Relaxed point defects in Ru3Ge7 (Im-3m)

Each is one defect in a periodic cell, named by the atoms that it adds and removes. Nearby atoms may have rearranged, and its site needn't be the most stable one. Unless it was free, the lattice is the bulk crystal's, which may come from another functional.

One Ru vacancy (Ge56Ru23), relaxed in r2SCAN:
79
Lattice="-8.6784 -8.6784 0 -8.6784 0 8.6784 17.3569 17.3569 -17.3569" pbc="T T T"
Ru 13.021 13.041 -15.984
Ge 15.945 15.954 -15.954
Ge 10.069 10.096 -15.939
Ge 11.608 14.424 -14.424
Ge 6.514 8.678 -13.046
Ge 8.681 10.847 -13.022
Ru 10.072 13.018 -13.018
Ru 13.021 15.984 -13.041
Ge 2.984 5.736 -11.621
Ru 8.642 8.678 -11.64
Ge 11.608 11.612 -11.612
Ge 4.467 8.678 -10.953
Ge 8.681 13.022 -10.847
Ge 7.21 7.275 -10.082
Ge 7.21 10.082 -10.082
Ge 10.038 10.072 -10.072
Ge 10.069 15.939 -10.096
Ge 2.161 4.3 -8.678
Ru 0.009 5.717 -8.678
Ge 4.467 6.404 -8.678
Ru 5.441 8.678 -8.678
Ge 4.467 10.953 -8.678
Ru 8.642 11.64 -8.678
Ge 6.514 13.046 -8.678
Ge 1.36 1.394 -7.285
Ge 1.391 7.261 -7.261
Ge 7.21 7.275 -7.275
Ge 7.21 10.082 -7.275
Ge 0.003 4.344 -6.51
Ge 4.467 8.678 -6.404
Ru -0.037 0 -5.717
Ge -2.936 2.945 -5.733
Ge 2.93 2.933 -5.745
Ge -2.922 5.737 -5.737
Ge 2.984 5.736 -5.736
Ru 0.009 8.678 -5.717
Ge 2.984 11.621 -5.736
Ru -4.336 -1.373 -4.316
Ge -2.164 0 -4.311
Ru -4.336 1.373 -4.316
Ge 0.003 2.169 -4.335
Ru -1.356 4.339 -4.339
Ru 1.394 4.339 -4.339
Ge 0.003 6.51 -4.344
Ge 2.161 8.678 -4.3
Ge -2.922 2.942 -2.942
Ge -2.936 5.733 -2.945
Ge 2.93 5.745 -2.933
Ge 0.003 4.335 -2.169
Ge -4.354 0 -2.146
Ru -4.336 -4.316 -1.373
Ge -1.412 -1.403 -1.403
Ge -1.412 1.403 -1.403
Ge 1.391 1.418 -1.418
Ru -4.336 4.316 -1.373
Ge 1.36 7.285 -1.394
Ru -8.67 -5.717 0
Ge -6.517 -4.3 0
Ge -4.354 -2.146 0
Ru -5.739 0 0
Ru -2.966 0 0
Ge -4.354 2.146 0
Ge -2.164 4.311 0
Ru -0.037 5.717 0
Ge -7.319 -1.394 1.394
Ge -1.412 1.403 1.403
Ru -4.336 4.316 1.373
Ge -4.354 0 2.146
Ge -8.676 -4.344 2.169
Ge -11.601 -5.737 2.942
Ge -11.615 -2.945 2.945
Ru -10.035 -4.339 4.339
Ge -8.676 -2.169 4.344
Ge -6.517 0 4.3
Ru -4.336 1.373 4.316
Ge -14.373 -5.736 5.736
Ge -11.615 -5.733 5.733
Ge -11.601 -2.942 5.737
Ru -8.67 0 5.717
